Relaxed structures: PbTaNbO6

The Nb and Ta atoms of PbTaNbO6 were arranged in different patterns on the sites that they share. All patterns used one cell of 18 atoms with 4 of these sites, and the atoms and the lattice relaxed.

PbTaNbO6 (P1), relaxed in HSE06 (VASP):
18
Lattice="-5.0088 -1.9277 -0.0342 -1.8384 1.9286 -6.9628 5.0091 -5.784 0.0348" pbc="T T T"
Pb -1.872 -1.927 -6.861
Pb 3.137 -3.855 -6.826
O -0.498 -3.855 -5.779
O -0.499 0.001 -5.779
O 1.976 -3.856 -4.467
O -3.033 -1.928 -4.502
Nb -4.837 -1.928 -4.157
Nb 0.172 -3.856 -4.122
O -0.252 -5.783 -3.741
O -0.252 -1.928 -3.741
O -1.662 -3.856 -2.883
O -1.662 0 -2.883
Ta 2.955 -3.856 -2.499
Ta -2.054 -1.928 -2.533
O 1.144 -3.855 -2.073
O -3.865 -1.927 -2.107
O -1.314 -5.784 -0.855
O -1.315 -1.928 -0.856

PbTaNbO6 (started in P1), relaxed in PBEsol (VASP) (doubtful: it relaxed to a cell whose proportions differ from the given one's by over 8%):
{"group": "Cm", "cell": {"a": 10.004, "b": 3.851, "c": 7.558, "beta": 114.41}, "sites": [["Nb", "2a", 0.3297, 0.5, 0.406], ["O", "2a", 0.0176, 0, 0.7001], ["O", "2a", 0.1848, 0.5, 0.1634], ["O", "2a", 0.2035, 0.5, 0.5874], ["O", "2a", 0.3045, 0, 0.461], ["O", "2a", 0.331, 0, 0.8842], ["O", "2a", 0.4943, 0.5, 0.3524], ["Pb", "2a", 0.0025, 0, 0.0175], ["Ta", "2a", 0.1806, 0, 0.6387]]}

PbTaNbO6 (P1), relaxed in r2SCAN (VASP):
18
Lattice="-5.0089 -1.9306 -0.0466 -1.8555 1.9304 -6.9538 5.0084 -5.7903 0.047" pbc="T T T"
Pb 3.12 -3.86 -6.792
Pb -1.888 -1.93 -6.838
O -0.501 -3.86 -5.804
O -0.501 0 -5.804
O 1.984 -3.86 -4.465
O -3.025 -1.93 -4.512
Nb -4.842 -1.931 -4.176
Nb 0.167 -3.86 -4.129
O -0.259 -5.791 -3.741
O -0.258 -1.93 -3.741
O -1.675 -3.86 -2.875
O -1.675 0 -2.875
Ta 2.945 -3.86 -2.47
Ta -2.064 -1.93 -2.516
O 1.124 -3.86 -2.067
O -3.885 -1.93 -2.114
O -1.335 -5.791 -0.827
O -1.335 -1.93 -0.827

PbTaNbO6 (P-1), P-1 order with 67% unlike pairs, relaxed in PBEsol (VASP) (doubtful: it relaxed to a cell whose proportions differ from the given one's by over 8%):
{"group": "P-1", "cell": {"a": 5.361, "b": 7.385, "c": 7.641, "alpha": 68.7, "beta": 70.13, "gamma": 81.75}, "sites": [["Nb", "2i", 0.453, 0.6163, 0.2796], ["O", "2i", 0.0555, 0.8622, 0.7321], ["O", "2i", 0.18, 0.673, 0.1692], ["O", "2i", 0.2319, 0.4376, 0.9316], ["O", "2i", 0.2672, 0.5637, 0.568], ["O", "2i", 0.3191, 0.3252, 0.3312], ["O", "2i", 0.4464, 0.1411, 0.7695], ["Pb", "1a", 0, 0, 0], ["Pb", "1f", 0.5, 0, 0.5], ["Ta", "2i", 0.0433, 0.3836, 0.2203]]}

PbTaNbO6 (P-1), P-1 order with 67% unlike pairs, relaxed in r2SCAN (VASP):
{"group": "P-1", "cell": {"a": 5.368, "b": 7.443, "c": 7.656, "alpha": 68.62, "beta": 70.21, "gamma": 81.54}, "sites": [["Nb", "2i", 0.4526, 0.6178, 0.279], ["O", "2i", 0.054, 0.8611, 0.732], ["O", "2i", 0.1798, 0.6725, 0.1694], ["O", "2i", 0.2322, 0.4374, 0.932], ["O", "2i", 0.2666, 0.5641, 0.5678], ["O", "2i", 0.3184, 0.3254, 0.331], ["O", "2i", 0.4486, 0.1417, 0.7701], ["Pb", "1a", 0, 0, 0], ["Pb", "1f", 0.5, 0, 0.5], ["Ta", "2i", 0.0433, 0.3822, 0.2209]]}

PbTaNbO6 (P-1), P-1 order with 33% unlike pairs, relaxed in HSE06 (VASP):
{"group": "P-1", "cell": {"a": 5.368, "b": 7.442, "c": 7.655, "alpha": 68.84, "beta": 70.17, "gamma": 81.83}, "sites": [["Nb", "2i", 0.2051, 0.6183, 0.028], ["O", "2i", 0.0184, 0.5607, 0.3194], ["O", "2i", 0.0637, 0.3258, 0.0805], ["O", "2i", 0.1914, 0.1441, 0.5199], ["O", "2i", 0.3018, 0.8545, 0.9868], ["O", "2i", 0.431, 0.6715, 0.4209], ["O", "2i", 0.4825, 0.4357, 0.1824], ["Pb", "2i", 0.2485, 0.9967, 0.2562], ["Ta", "2i", 0.2939, 0.3874, 0.468]]}

PbTaNbO6 (P-1), P-1 order with 33% unlike pairs, relaxed in PBEsol (VASP) (doubtful: it relaxed to a cell whose proportions differ from the given one's by over 8%):
{"group": "P-1", "cell": {"a": 5.361, "b": 7.384, "c": 7.643, "alpha": 68.7, "beta": 70.17, "gamma": 81.78}, "sites": [["Nb", "2i", 0.2046, 0.6189, 0.0279], ["O", "2i", 0.0179, 0.5606, 0.3191], ["O", "2i", 0.0671, 0.3248, 0.0815], ["O", "2i", 0.1916, 0.1386, 0.5233], ["O", "2i", 0.3009, 0.8598, 0.9861], ["O", "2i", 0.4288, 0.6727, 0.4192], ["O", "2i", 0.4825, 0.4342, 0.1828], ["Pb", "2i", 0.2499, 0.9982, 0.2553], ["Ta", "2i", 0.2942, 0.3862, 0.4689]]}

PbTaNbO6 (P-1), P-1 order with 33% unlike pairs, relaxed in r2SCAN (VASP):
{"group": "P-1", "cell": {"a": 5.368, "b": 7.443, "c": 7.658, "alpha": 68.63, "beta": 70.23, "gamma": 81.58}, "sites": [["Nb", "2i", 0.2042, 0.6204, 0.0276], ["O", "2i", 0.0172, 0.5599, 0.3194], ["O", "2i", 0.0673, 0.3249, 0.0808], ["O", "2i", 0.1927, 0.1396, 0.525], ["O", "2i", 0.2984, 0.859, 0.9872], ["O", "2i", 0.4293, 0.672, 0.419], ["O", "2i", 0.4828, 0.433, 0.1835], ["Pb", "2i", 0.2509, 0.9974, 0.2558], ["Ta", "2i", 0.2943, 0.3848, 0.4696]]}
